Relaxed structures from a DFT study of these cases:
- a single Cu adatom on bare GaAs(110)
- a 2-atom Cu cluster on bare GaAs(110)
- a 3-atom Cu cluster on bare GaAs(110)
- a 4-atom Cu cluster on bare GaAs(110)
- a 5-atom Cu cluster on bare GaAs(110)
- a 6-atom Cu cluster on bare GaAs(110)

They can include metastable forms and reference structures, such as a clean host or a free molecule. Learned potentials proposed many of the starting structures, and made any amorphous part.

A slab (As30Cu6Ga30), relaxed in r2SCAN+rVV10 with the first 24 atoms held:
66
Lattice="11.9803 0 0 0 11.2952 0 0 0 27" pbc="T T F"
As 1.997 1.584 2
As 5.99 1.584 2
As 9.984 1.584 2
As 1.997 7.231 2
As 5.99 7.231 2
As 9.984 7.231 2
Ga 0 0.396 2.671
Ga 3.993 0.396 2.671
Ga 7.987 0.396 2.671
Ga 0 6.044 2.671
Ga 3.993 6.044 2.671
Ga 7.987 6.044 2.671
Ga 1.997 2.787 4.159
Ga 5.99 2.787 4.159
Ga 9.984 2.787 4.159
As 0 4.21 4.238
As 3.993 4.21 4.238
As 7.987 4.21 4.238
Ga 1.997 8.434 4.159
Ga 5.99 8.434 4.159
Ga 9.984 8.434 4.159
As 0 9.858 4.238
As 3.993 9.858 4.238
As 7.987 9.858 4.238
As 5.97 1.393 6.2
As 9.996 1.364 6.187
Ga 0.01 5.682 6.202
Ga 3.987 5.654 6.228
Ga 7.965 5.686 6.194
As 2.004 7.104 6.248
Ga 0.039 11.275 6.243
Ga 7.972 11.268 6.243
As 2.032 1.414 6.25
As 5.968 7.098 6.253
As 9.982 7.112 6.258
Ga 3.993 11.193 6.332
As 8.064 4.24 8.142
Ga 9.987 2.71 8.22
As 11.957 4.229 8.153
As 7.908 9.831 8.242
Ga 1.979 2.736 8.344
Ga 5.942 2.686 8.264
As 3.963 4.246 8.251
Ga 2.111 8.46 8.325
Ga 9.983 8.539 8.346
As 0.06 9.867 8.265
Ga 5.899 8.39 8.378
As 4.013 9.984 8.452
Cu 9.863 5.862 8.671
Cu 6.169 4.942 9.479
Ga 0.058 0.423 9.828
Ga 7.789 0.378 9.79
Ga 3.954 6.077 9.941
Ga 0.158 5.745 10.094
As 9.89 1.403 10.362
As 5.865 1.611 10.468
As 1.985 7.272 10.502
As 10.008 7.357 10.549
As 1.819 1.808 10.593
As 6.074 7.121 10.551
Ga 8.258 5.542 10.705
Ga 3.809 11.105 10.977
Cu 7.29 3.349 11.096
Cu 0.171 3.51 11.218
Cu 9.666 3.51 11.287
Cu 10.712 5.444 11.887

A slab (As30Cu6Ga30), relaxed in r2SCAN+rVV10 with the first 24 atoms held:
66
Lattice="11.9803 0 0 0 11.2952 0 0 0 27" pbc="T T F"
As 1.997 1.584 2
As 5.99 1.584 2
As 9.984 1.584 2
As 1.997 7.231 2
As 5.99 7.231 2
As 9.984 7.231 2
Ga 0 0.396 2.671
Ga 3.993 0.396 2.671
Ga 7.987 0.396 2.671
Ga 0 6.044 2.671
Ga 3.993 6.044 2.671
Ga 7.987 6.044 2.671
Ga 1.997 2.787 4.159
Ga 5.99 2.787 4.159
Ga 9.984 2.787 4.159
As 0 4.21 4.238
As 3.993 4.21 4.238
As 7.987 4.21 4.238
Ga 1.997 8.434 4.159
Ga 5.99 8.434 4.159
Ga 9.984 8.434 4.159
As 0 9.858 4.238
As 3.993 9.858 4.238
As 7.987 9.858 4.238
Ga 3.988 0.017 6.232
Ga 7.984 0.008 6.236
As 1.976 1.425 6.224
Ga 3.991 5.65 6.211
Ga 8.022 5.663 6.211
As 1.974 7.04 6.2
As 6.002 7.056 6.207
As 10.01 7.086 6.229
Ga 11.966 11.288 6.238
As 5.988 1.439 6.263
As 9.986 1.439 6.252
Ga 11.969 5.602 6.264
As 8.01 4.201 8.172
As 4 4.294 8.2
Ga 2.038 8.365 8.247
As 0.036 9.837 8.233
As 3.974 9.84 8.175
As 7.967 9.918 8.237
Ga 2.05 2.819 8.251
Ga 5.968 2.815 8.337
As -0.001 4.229 8.328
Ga 5.992 8.415 8.252
Ga 9.94 8.485 8.259
Ga 9.988 2.732 8.367
Ga 8.085 5.953 9.807
Ga 11.9 0.32 9.861
Ga 11.977 6.132 9.884
Ga 3.756 5.606 10.309
As 1.995 1.509 10.399
As 5.961 7.002 10.384
Ga 3.696 10.781 10.41
Ga 8.201 11.173 10.415
As 2.032 7.325 10.482
As 9.92 7.33 10.482
As 9.995 1.542 10.566
As 6.56 2.07 10.637
Cu 4.325 1.673 10.921
Cu 7.231 9.046 11.036
Cu 5.199 3.938 11.233
Cu 2.851 3.563 11.265
Cu 4.822 8.908 11.29
Cu 5.941 11.096 11.266

A slab (As30Cu6Ga30), relaxed in PBEsol with the first 24 atoms held:
66
Lattice="11.9803 0 0 0 11.2952 0 0 0 27" pbc="T T F"
As 1.997 1.584 2
As 5.99 1.584 2
As 9.984 1.584 2
As 1.997 7.231 2
As 5.99 7.231 2
As 9.984 7.231 2
Ga 0 0.396 2.671
Ga 3.993 0.396 2.671
Ga 7.987 0.396 2.671
Ga 0 6.044 2.671
Ga 3.993 6.044 2.671
Ga 7.987 6.044 2.671
Ga 1.997 2.787 4.159
Ga 5.99 2.787 4.159
Ga 9.984 2.787 4.159
As 0 4.21 4.238
As 3.993 4.21 4.238
As 7.987 4.21 4.238
Ga 1.997 8.434 4.159
Ga 5.99 8.434 4.159
Ga 9.984 8.434 4.159
As 0 9.858 4.238
As 3.993 9.858 4.238
As 7.987 9.858 4.238
As 1.998 1.401 6.225
As 6.013 1.386 6.204
As 10.017 1.391 6.213
Ga 3.975 5.667 6.225
Ga 7.967 5.692 6.203
Ga 11.963 5.674 6.226
As 1.977 7.104 6.234
Ga 4.004 11.284 6.229
As 5.971 7.117 6.255
As 9.966 7.12 6.261
Ga 8.009 11.243 6.287
Ga 0.021 11.251 6.259
As 3.955 4.107 8.135
As 7.992 4.105 8.077
Ga 10.04 2.772 8.238
As 0.075 4.221 8.208
Ga 2.012 8.535 8.248
Ga 1.964 2.65 8.341
Ga 5.959 2.691 8.27
Ga 6.019 8.496 8.333
Ga 9.971 8.501 8.34
As 4.005 9.948 8.284
As 11.96 9.936 8.331
As 7.986 9.984 8.398
Ga 8.152 5.791 9.731
Ga 4.005 5.885 9.706
Ga 0.242 6.047 9.801
Ga 3.825 0.301 10.183
Ga 11.847 0.283 10.192
Ga 7.857 0.435 10.239
As 6.097 6.894 10.315
As 10.104 7.026 10.406
As 9.82 2.013 10.529
As 2.243 7.341 10.46
As 1.857 1.641 10.571
As 5.819 1.855 10.551
Cu 3.821 9.272 10.944
Cu 5.779 10.895 11.376
Cu 10.127 9.001 11.514
Cu 9.956 11.25 11.55
Cu 6.003 8.661 11.696
Cu 7.985 9.984 11.941

A slab (As30Cu6Ga30), relaxed in rev-vdW-DF2 with the first 24 atoms held:
66
Lattice="11.9803 0 0 0 11.2952 0 0 0 27" pbc="T T F"
As 1.997 1.584 2
As 5.99 1.584 2
As 9.984 1.584 2
As 1.997 7.231 2
As 5.99 7.231 2
As 9.984 7.231 2
Ga 0 0.396 2.671
Ga 3.993 0.396 2.671
Ga 7.987 0.396 2.671
Ga 0 6.044 2.671
Ga 3.993 6.044 2.671
Ga 7.987 6.044 2.671
Ga 1.997 2.787 4.159
Ga 5.99 2.787 4.159
Ga 9.984 2.787 4.159
As 0 4.21 4.238
As 3.993 4.21 4.238
As 7.987 4.21 4.238
Ga 1.997 8.434 4.159
Ga 5.99 8.434 4.159
Ga 9.984 8.434 4.159
As 0 9.858 4.238
As 3.993 9.858 4.238
As 7.987 9.858 4.238
As 6.007 1.389 6.243
Ga 7.97 5.678 6.244
As 1.999 1.404 6.261
As 10.013 1.391 6.252
Ga 3.977 5.659 6.262
Ga 11.966 5.664 6.266
As 1.98 7.117 6.28
As 5.975 7.124 6.294
As 9.969 7.127 6.301
Ga 0.02 11.234 6.303
Ga 8.005 11.227 6.335
Ga 4.001 11.26 6.274
As 7.986 4.102 8.15
As 3.953 4.117 8.206
Ga 10.033 2.746 8.32
As 0.065 4.218 8.276
Ga 2.025 8.523 8.347
Ga 1.966 2.639 8.413
Ga 5.952 2.67 8.353
Ga 6.016 8.483 8.411
Ga 9.97 8.484 8.422
As 11.965 9.938 8.414
As 4.014 9.962 8.36
As 7.987 9.984 8.484
Ga 8.137 5.751 9.875
Ga 3.983 5.862 9.853
Ga 0.216 6.005 9.948
Ga 3.833 0.258 10.317
Ga 11.874 0.296 10.304
Ga 7.863 0.409 10.385
As 6.085 6.896 10.442
As 10.082 7.035 10.54
As 2.21 7.34 10.6
As 1.883 1.671 10.687
As 5.829 1.865 10.676
As 9.832 1.995 10.653
Cu 3.748 9.311 11.363
Cu 5.762 10.91 11.624
Cu 10.114 8.945 11.83
Cu 10.023 11.23 11.769
Cu 6.026 8.648 11.89
Cu 7.989 10.039 12.23

A slab (As30Cu6Ga30), relaxed in PBEsol with the first 24 atoms held:
66
Lattice="11.9803 0 0 0 11.2952 0 0 0 27" pbc="T T F"
As 1.997 1.584 2
As 5.99 1.584 2
As 9.984 1.584 2
As 1.997 7.231 2
As 5.99 7.231 2
As 9.984 7.231 2
Ga 0 0.396 2.671
Ga 3.993 0.396 2.671
Ga 7.987 0.396 2.671
Ga 0 6.044 2.671
Ga 3.993 6.044 2.671
Ga 7.987 6.044 2.671
Ga 1.997 2.787 4.159
Ga 5.99 2.787 4.159
Ga 9.984 2.787 4.159
As 0 4.21 4.238
As 3.993 4.21 4.238
As 7.987 4.21 4.238
Ga 1.997 8.434 4.159
Ga 5.99 8.434 4.159
Ga 9.984 8.434 4.159
As 0 9.858 4.238
As 3.993 9.858 4.238
As 7.987 9.858 4.238
As 2.005 1.434 6.245
As 5.984 1.378 6.199
As 10.003 1.381 6.204
Ga 0.024 5.675 6.213
Ga 3.985 5.664 6.23
Ga 7.943 5.691 6.205
Ga 7.998 11.273 6.24
As 2.007 7.122 6.265
As 5.961 7.14 6.286
As 9.977 7.086 6.255
Ga 3.971 11.247 6.281
Ga 0.034 11.259 6.253
Ga 5.885 2.793 8.182
Ga 10.024 2.799 8.2
As 8.001 4.258 8.177
As 11.966 4.327 8.231
As 0.043 9.794 8.248
Ga 2.001 2.862 8.263
As 3.964 4.362 8.28
As 3.962 9.846 8.346
As 7.975 9.857 8.251
Ga 9.982 8.436 8.367
Ga 2.008 8.256 8.502
Ga 5.996 8.382 8.483
Cu 9.869 5.692 8.849
Cu 6.109 5.102 9.453
Ga 11.959 0.387 9.75
Ga 8.072 0.414 9.805
Ga 3.896 0.453 9.881
As 6.017 1.602 10.447
As 1.875 1.703 10.495
As 10.015 1.731 10.502
Ga 11.962 5.619 10.514
As 5.969 7.207 10.62
As 10.092 7.341 10.575
Ga 3.905 5.586 10.663
As 1.966 7.093 10.663
Ga 8.111 5.865 10.814
Cu 7.535 3.542 10.961
Cu 0.215 3.342 11.137
Cu 9.912 4.131 11.109
Cu 5.049 3.625 11.239

A slab (As30Cu6Ga30), relaxed in rev-vdW-DF2 with the first 24 atoms held:
66
Lattice="11.9803 0 0 0 11.2952 0 0 0 27" pbc="T T F"
As 1.997 1.584 2
As 5.99 1.584 2
As 9.984 1.584 2
As 1.997 7.231 2
As 5.99 7.231 2
As 9.984 7.231 2
Ga 0 0.396 2.671
Ga 3.993 0.396 2.671
Ga 7.987 0.396 2.671
Ga 0 6.044 2.671
Ga 3.993 6.044 2.671
Ga 7.987 6.044 2.671
Ga 1.997 2.787 4.159
Ga 5.99 2.787 4.159
Ga 9.984 2.787 4.159
As 0 4.21 4.238
As 3.993 4.21 4.238
As 7.987 4.21 4.238
Ga 1.997 8.434 4.159
Ga 5.99 8.434 4.159
Ga 9.984 8.434 4.159
As 0 9.858 4.238
As 3.993 9.858 4.238
As 7.987 9.858 4.238
As 5.984 1.389 6.238
As 10.004 1.393 6.245
As 2.005 1.451 6.291
Ga 0.019 5.65 6.266
Ga 3.988 5.64 6.279
Ga 7.947 5.667 6.254
As 2.007 7.116 6.3
As 5.963 7.136 6.322
As 9.977 7.089 6.285
Ga 3.969 11.243 6.314
Ga 0.036 11.254 6.287
Ga 7.999 11.266 6.272
Ga 5.887 2.784 8.263
Ga 10.022 2.773 8.296
As 7.998 4.259 8.267
As 11.96 4.333 8.334
As 0.047 9.794 8.304
As 7.972 9.851 8.303
Ga 2.004 2.859 8.362
As 3.975 4.372 8.377
Ga 9.98 8.419 8.433
As 3.966 9.845 8.403
Ga 2.013 8.244 8.565
Ga 5.996 8.364 8.556
Cu 9.843 5.667 9.057
Cu 6.137 5.131 9.606
Ga 11.964 0.342 9.887
Ga 8.065 0.362 9.933
Ga 3.906 0.407 10.026
As 6.023 1.609 10.561
As 1.879 1.687 10.627
As 10.009 1.688 10.624
Ga 11.978 5.654 10.671
As 10.105 7.407 10.712
Ga 3.903 5.613 10.841
As 1.974 7.158 10.788
As 5.963 7.269 10.764
Ga 8.114 5.926 11.044
Cu 7.512 3.592 11.257
Cu 9.928 4.118 11.348
Cu 0.288 3.396 11.397
Cu 5.004 3.625 11.446
